Relaxed structures from a DFT study of the reaction AsHC(CH3)3* → AsH* + H* + CH2C(CH3)2(g) (β-hydride elimination; the group's β H atom goes to a surface Si atom that is two bonds from its site) at the two atoms of one dimer (Si-AsHC(CH3)3 and Si-H) on otherwise clean Si(001)-2×1

They can include metastable forms and reference structures, such as a clean host or a free molecule. Learned potentials proposed many of the starting structures, and made any amorphous part.

A slab (AsC4H43Si112), relaxed in r2SCAN+rVV10 with the first 64 atoms held:
160
Lattice="15.3748 0 0 0 15.3748 0 0 0 27.5" pbc="T T F"
H 1.922 0.789 6
H 5.766 0.789 6
H 9.609 0.789 6
H 13.453 0.789 6
H 1.922 3.055 6
H 5.766 3.055 6
H 9.609 3.055 6
H 13.453 3.055 6
H 1.922 4.633 6
H 5.766 4.633 6
H 9.609 4.633 6
H 13.453 4.633 6
H 1.922 6.899 6
H 5.766 6.899 6
H 9.609 6.899 6
H 13.453 6.899 6
H 1.922 8.476 6
H 5.766 8.476 6
H 9.609 8.476 6
H 13.453 8.476 6
H 1.922 10.742 6
H 5.766 10.742 6
H 9.609 10.742 6
H 13.453 10.742 6
H 1.922 12.32 6
H 5.766 12.32 6
H 9.609 12.32 6
H 13.453 12.32 6
H 1.922 14.586 6
H 5.766 14.586 6
H 9.609 14.586 6
H 13.453 14.586 6
Si 1.922 1.922 6.968
Si 5.766 1.922 6.968
Si 9.609 1.922 6.968
Si 13.453 1.922 6.968
Si 1.922 5.766 6.968
Si 5.766 5.766 6.968
Si 9.609 5.766 6.968
Si 13.453 5.766 6.968
Si 1.922 9.609 6.968
Si 5.766 9.609 6.968
Si 9.609 9.609 6.968
Si 13.453 9.609 6.968
Si 1.922 13.453 6.968
Si 5.766 13.453 6.968
Si 9.609 13.453 6.968
Si 13.453 13.453 6.968
Si 0 1.922 8.327
Si 3.844 1.922 8.327
Si 7.687 1.922 8.327
Si 11.531 1.922 8.327
Si 0 5.766 8.327
Si 3.844 5.766 8.327
Si 7.687 5.766 8.327
Si 11.531 5.766 8.327
Si 0 9.609 8.327
Si 3.844 9.609 8.327
Si 7.687 9.609 8.327
Si 11.531 9.609 8.327
Si 0 13.453 8.327
Si 3.844 13.453 8.327
Si 7.687 13.453 8.327
Si 11.531 13.453 8.327
Si 3.91 0 9.682
Si 7.674 0 9.687
Si 11.595 0 9.682
Si 15.359 0 9.688
Si 3.867 3.844 9.687
Si 7.628 3.845 9.688
Si 11.54 3.842 9.684
Si 15.315 3.84 9.674
Si 3.908 7.687 9.686
Si 7.659 7.687 9.681
Si 11.584 7.687 9.68
Si 15.359 7.688 9.683
Si 3.868 11.53 9.687
Si 7.629 11.53 9.688
Si 11.542 11.533 9.683
Si 15.316 11.535 9.674
Si 1.956 0 10.942
Si 9.643 0 10.944
Si 1.893 3.84 10.933
Si 1.951 7.688 10.943
Si 9.625 7.687 10.933
Si 1.893 11.534 10.933
Si 9.58 3.851 10.958
Si 9.582 11.526 10.957
Si 5.795 0 11.143
Si 13.48 -0.001 11.145
Si 13.427 3.827 11.12
Si 13.475 7.688 11.129
Si 13.427 11.547 11.12
Si 5.743 3.851 11.153
Si 5.79 7.687 11.152
Si 5.744 11.523 11.153
Si 1.921 1.924 12.267
Si 9.609 1.92 12.277
Si 1.912 5.759 12.261
Si 9.564 5.779 12.269
Si 1.913 9.616 12.262
Si 9.57 9.597 12.265
Si 1.921 13.451 12.266
Si 9.609 13.455 12.277
Si 13.463 5.747 12.51
Si 13.462 9.629 12.511
Si 5.764 1.922 12.552
Si 13.451 1.921 12.553
Si 5.781 5.769 12.573
Si 5.783 9.603 12.572
Si 5.765 13.453 12.552
Si 13.45 13.453 12.555
Si 11.433 5.791 13.731
Si 11.432 9.585 13.736
Si 3.736 1.818 13.805
Si 11.426 1.802 13.816
Si 0.105 2.029 13.803
Si 7.79 2.019 13.811
Si 0.091 5.632 13.785
Si 7.813 5.725 13.837
Si 3.729 5.865 13.793
Si 3.732 9.512 13.794
Si 7.819 9.65 13.83
Si 0.09 9.743 13.785
Si 0.106 13.345 13.803
Si 7.79 13.351 13.811
Si 3.736 13.56 13.805
Si 11.424 13.568 13.818
Si 0.992 -0.001 14.534
Si 2.846 3.843 14.543
Si 10.503 3.81 14.534
Si 0.922 7.688 14.483
Si 2.847 11.535 14.542
Si 10.496 11.562 14.544
Si 8.679 15.373 14.549
Si 8.395 7.692 15.041
Si 10.79 7.686 14.962
Si 8.296 3.853 15.236
Si 3.121 7.688 15.188
Si 8.286 11.518 15.241
Si 3.214 0.001 15.26
Si 10.904 -0.001 15.279
Si 0.617 3.84 15.271
Si 0.617 11.534 15.271
H 5.807 6.466 16.146
H 11.384 7.68 16.33
H 5.668 9.047 16.479
C 5.801 6.359 17.235
As 8.311 7.891 17.414
H 6.356 5.454 17.486
H 4.756 6.221 17.541
H 8.764 6.442 17.57
C 5.644 8.86 17.557
C 6.39 7.581 17.922
H 4.593 8.78 17.852
H 6.076 9.729 18.059
C 6.388 7.381 19.436
H 6.941 6.484 19.723
H 5.357 7.263 19.787
H 6.823 8.235 19.958

A slab (AsC4H43Si112), relaxed in r2SCAN+rVV10 with the first 64 atoms held:
160
Lattice="15.3748 0 0 0 15.3748 0 0 0 27.5" pbc="T T F"
H 1.922 0.789 6
H 5.766 0.789 6
H 9.609 0.789 6
H 13.453 0.789 6
H 1.922 3.055 6
H 5.766 3.055 6
H 9.609 3.055 6
H 13.453 3.055 6
H 1.922 4.633 6
H 5.766 4.633 6
H 9.609 4.633 6
H 13.453 4.633 6
H 1.922 6.899 6
H 5.766 6.899 6
H 9.609 6.899 6
H 13.453 6.899 6
H 1.922 8.476 6
H 5.766 8.476 6
H 9.609 8.476 6
H 13.453 8.476 6
H 1.922 10.742 6
H 5.766 10.742 6
H 9.609 10.742 6
H 13.453 10.742 6
H 1.922 12.32 6
H 5.766 12.32 6
H 9.609 12.32 6
H 13.453 12.32 6
H 1.922 14.586 6
H 5.766 14.586 6
H 9.609 14.586 6
H 13.453 14.586 6
Si 1.922 1.922 6.968
Si 5.766 1.922 6.968
Si 9.609 1.922 6.968
Si 13.453 1.922 6.968
Si 1.922 5.766 6.968
Si 5.766 5.766 6.968
Si 9.609 5.766 6.968
Si 13.453 5.766 6.968
Si 1.922 9.609 6.968
Si 5.766 9.609 6.968
Si 9.609 9.609 6.968
Si 13.453 9.609 6.968
Si 1.922 13.453 6.968
Si 5.766 13.453 6.968
Si 9.609 13.453 6.968
Si 13.453 13.453 6.968
Si 0 1.922 8.327
Si 3.844 1.922 8.327
Si 7.687 1.922 8.327
Si 11.531 1.922 8.327
Si 0 5.766 8.327
Si 3.844 5.766 8.327
Si 7.687 5.766 8.327
Si 11.531 5.766 8.327
Si 0 9.609 8.327
Si 3.844 9.609 8.327
Si 7.687 9.609 8.327
Si 11.531 9.609 8.327
Si 0 13.453 8.327
Si 3.844 13.453 8.327
Si 7.687 13.453 8.327
Si 11.531 13.453 8.327
Si 3.863 0 9.689
Si 7.623 0 9.683
Si 11.544 0 9.685
Si 15.311 0 9.68
Si 3.907 3.842 9.681
Si 7.672 3.842 9.687
Si 11.585 3.845 9.688
Si 15.355 3.842 9.683
Si 3.862 7.687 9.686
Si 7.628 7.687 9.679
Si 11.554 7.687 9.68
Si 15.31 7.687 9.679
Si 3.908 11.532 9.682
Si 7.673 11.533 9.687
Si 11.588 11.53 9.687
Si 15.356 11.533 9.682
Si 1.89 -0.001 10.94
Si 9.576 0.002 10.944
Si 1.951 3.842 10.935
Si 1.889 7.687 10.937
Si 9.585 7.688 10.93
Si 1.951 11.534 10.935
Si 9.631 3.852 10.959
Si 9.633 11.528 10.957
Si 13.424 0.001 11.138
Si 5.794 3.837 11.14
Si 13.479 3.846 11.139
Si 5.745 7.686 11.139
Si 13.429 7.687 11.14
Si 5.795 11.536 11.141
Si 13.481 11.53 11.138
Si 5.741 15.373 11.149
Si 1.922 1.922 12.264
Si 9.609 1.921 12.276
Si 1.917 5.763 12.261
Si 9.636 5.782 12.268
Si 1.917 9.613 12.258
Si 9.642 9.598 12.263
Si 1.922 13.452 12.268
Si 9.61 13.458 12.277
Si 13.454 1.921 12.544
Si 5.761 5.761 12.543
Si 13.448 5.763 12.547
Si 5.763 9.61 12.544
Si 13.451 9.612 12.546
Si 13.457 13.454 12.543
Si 5.771 1.92 12.561
Si 5.773 13.452 12.563
Si 0.104 1.814 13.798
Si 7.8 1.801 13.823
Si 3.735 2.024 13.802
Si 11.432 2.023 13.805
Si 3.73 5.652 13.791
Si 11.417 5.713 13.79
Si 7.799 5.813 13.782
Si 0.102 5.872 13.796
Si 0.104 9.502 13.797
Si 7.807 9.563 13.775
Si 3.729 9.718 13.787
Si 11.421 9.664 13.788
Si 3.738 13.345 13.806
Si 11.436 13.354 13.804
Si 0.104 13.556 13.802
Si 7.802 13.567 13.825
Si 0.986 3.844 14.531
Si 8.725 3.812 14.541
Si 2.852 7.685 14.525
Si 0.989 11.527 14.535
Si 8.736 11.559 14.546
Si 2.841 15.372 14.535
Si 10.552 -0.001 14.55
Si 10.895 7.689 14.96
Si 8.494 7.693 15.052
Si 10.938 3.864 15.224
Si 10.953 11.513 15.224
Si 0.618 -0.001 15.26
Si 3.212 3.842 15.255
Si 0.631 7.686 15.256
Si 3.216 11.525 15.259
Si 8.327 15.373 15.286
H 5.769 6.4 15.891
H 5.556 8.941 16.039
H 11.404 7.688 16.364
C 5.654 6.342 16.977
C 5.406 8.83 17.118
H 4.587 6.188 17.186
H 6.189 5.456 17.328
H 4.327 8.73 17.292
As 8.108 7.951 17.381
H 5.731 9.754 17.601
H 8.57 6.529 17.671
C 6.14 7.609 17.658
C 5.954 7.502 19.17
H 4.89 7.376 19.399
H 6.487 6.642 19.58
H 6.302 8.399 19.686

A slab (AsH35Si112), relaxed in r2SCAN+rVV10 with the first 64 atoms held:
148
Lattice="15.3748 0 0 0 15.3748 0 0 0 27.5" pbc="T T F"
H 1.922 0.789 6
H 5.766 0.789 6
H 9.609 0.789 6
H 13.453 0.789 6
H 1.922 3.055 6
H 5.766 3.055 6
H 9.609 3.055 6
H 13.453 3.055 6
H 1.922 4.633 6
H 5.766 4.633 6
H 9.609 4.633 6
H 13.453 4.633 6
H 1.922 6.899 6
H 5.766 6.899 6
H 9.609 6.899 6
H 13.453 6.899 6
H 1.922 8.476 6
H 5.766 8.476 6
H 9.609 8.476 6
H 13.453 8.476 6
H 1.922 10.742 6
H 5.766 10.742 6
H 9.609 10.742 6
H 13.453 10.742 6
H 1.922 12.32 6
H 5.766 12.32 6
H 9.609 12.32 6
H 13.453 12.32 6
H 1.922 14.586 6
H 5.766 14.586 6
H 9.609 14.586 6
H 13.453 14.586 6
Si 1.922 1.922 6.968
Si 5.766 1.922 6.968
Si 9.609 1.922 6.968
Si 13.453 1.922 6.968
Si 1.922 5.766 6.968
Si 5.766 5.766 6.968
Si 9.609 5.766 6.968
Si 13.453 5.766 6.968
Si 1.922 9.609 6.968
Si 5.766 9.609 6.968
Si 9.609 9.609 6.968
Si 13.453 9.609 6.968
Si 1.922 13.453 6.968
Si 5.766 13.453 6.968
Si 9.609 13.453 6.968
Si 13.453 13.453 6.968
Si 0 1.922 8.327
Si 3.844 1.922 8.327
Si 7.687 1.922 8.327
Si 11.531 1.922 8.327
Si 0 5.766 8.327
Si 3.844 5.766 8.327
Si 7.687 5.766 8.327
Si 11.531 5.766 8.327
Si 0 9.609 8.327
Si 3.844 9.609 8.327
Si 7.687 9.609 8.327
Si 11.531 9.609 8.327
Si 0 13.453 8.327
Si 3.844 13.453 8.327
Si 7.687 13.453 8.327
Si 11.531 13.453 8.327
Si 3.864 -0.001 9.686
Si 7.63 0.001 9.688
Si 11.544 -0.001 9.688
Si 3.904 3.842 9.678
Si 7.667 3.843 9.684
Si 11.584 3.845 9.685
Si 15.356 3.844 9.685
Si 3.862 7.688 9.683
Si 7.634 7.685 9.684
Si 11.556 7.687 9.681
Si 15.316 7.689 9.679
Si 3.903 11.533 9.678
Si 7.671 11.532 9.685
Si 11.589 11.53 9.686
Si 15.353 11.531 9.688
Si 15.315 15.373 9.679
Si 1.893 -0.001 10.939
Si 1.952 3.844 10.94
Si 9.629 3.849 10.948
Si 1.893 7.689 10.94
Si 9.594 7.677 10.942
Si 1.951 11.531 10.94
Si 9.583 0.003 10.96
Si 9.634 11.528 10.952
Si 5.741 0.003 11.146
Si 5.785 3.838 11.135
Si 13.475 3.847 11.137
Si 5.742 7.686 11.133
Si 13.433 7.695 11.136
Si 5.789 11.54 11.132
Si 13.476 11.528 11.148
Si 13.429 15.366 11.134
Si 1.924 1.921 12.266
Si 9.575 1.933 12.275
Si 1.923 5.766 12.266
Si 9.608 5.762 12.27
Si 1.922 9.61 12.268
Si 9.645 9.598 12.255
Si 9.608 13.45 12.286
Si 1.922 13.453 12.267
Si 13.472 1.916 12.531
Si 5.758 5.763 12.534
Si 13.463 5.771 12.538
Si 5.75 9.616 12.528
Si 5.772 1.921 12.557
Si 13.444 9.609 12.561
Si 5.766 13.453 12.553
Si 13.452 13.453 12.555
Si 7.793 9.577 13.74
Si 0.112 1.81 13.803
Si 7.802 1.867 13.807
Si 3.739 2.03 13.8
Si 11.441 1.952 13.764
Si 3.74 5.658 13.799
Si 7.794 5.77 13.76
Si 11.427 5.78 13.769
Si 0.109 5.876 13.8
Si 0.105 9.502 13.802
Si 3.737 9.721 13.804
Si 11.403 9.666 13.803
Si 3.737 13.348 13.804
Si 11.428 13.342 13.82
Si 0.108 13.558 13.804
Si 7.787 13.567 13.822
Si 2.853 0.003 14.538
Si 0.989 3.844 14.533
Si 2.861 7.688 14.537
Si 0.993 11.529 14.538
Si 8.716 11.561 14.543
Si 10.497 15.347 14.547
Si 10.755 3.858 14.935
Si 8.358 3.836 14.983
Si 8.414 7.678 15.003
Si 10.83 7.709 14.989
Si 8.282 0.025 15.245
Si 10.929 11.508 15.242
Si 3.213 3.844 15.257
Si 0.636 7.689 15.26
Si 3.218 11.534 15.265
Si 0.629 15.372 15.265
H 7.85 3.863 16.385
H 11.343 7.687 16.39
As 7.4 7.73 17.12
H 8.106 9.044 17.441
